Relaxed surfaces of NaF (Fm-3m)

Miller indices refer to the conventional cell with roughly a = 4.5 Å. A slab's termination, or an adsorbate's site, needn't be the most stable one. Unless it was free, the lattice is the bulk crystal's, which may come from another functional.

A (100) slab (7 F and 7 Na atoms), relaxed in r2SCAN+rVV10:
14
Lattice="3.2325 0 0 0 3.2325 0 0 0 28.5342" pbc="T T F"
Na 0 0 7.418
F 1.616 1.616 7.402
F 0 0 9.696
Na 1.616 1.616 9.693
Na 0 0 11.981
F 1.616 1.616 11.981
F 0 0 14.267
Na 1.616 1.616 14.267
Na 0 0 16.553
F 1.616 1.616 16.553
F 0 0 18.839
Na 1.616 1.616 18.841
Na 0 0 21.116
F 1.616 1.616 21.132

A (100) slab (10 F and 10 Na atoms), relaxed in r2SCAN+rVV10 with the first 4 atoms held:
20
Lattice="3.2325 0 0 0 3.2325 0 0 0 35.3913" pbc="T T F"
Na 0 0 16.553
F 1.616 1.616 16.553
F 0 0 18.838
Na 1.616 1.616 18.838
Na 0 0 7.418
F 1.616 1.616 7.402
F 0 0 9.696
Na 1.616 1.616 9.693
Na 0 0 11.981
F 1.616 1.616 11.981
F 0 0 14.267
Na 1.616 1.616 14.267
Na 0 0 21.124
F 1.616 1.616 21.124
F 0 0 23.411
Na 1.616 1.616 23.41
Na 0 0 25.698
F 1.616 1.616 25.696
F 0 0 27.989
Na 1.616 1.616 27.973
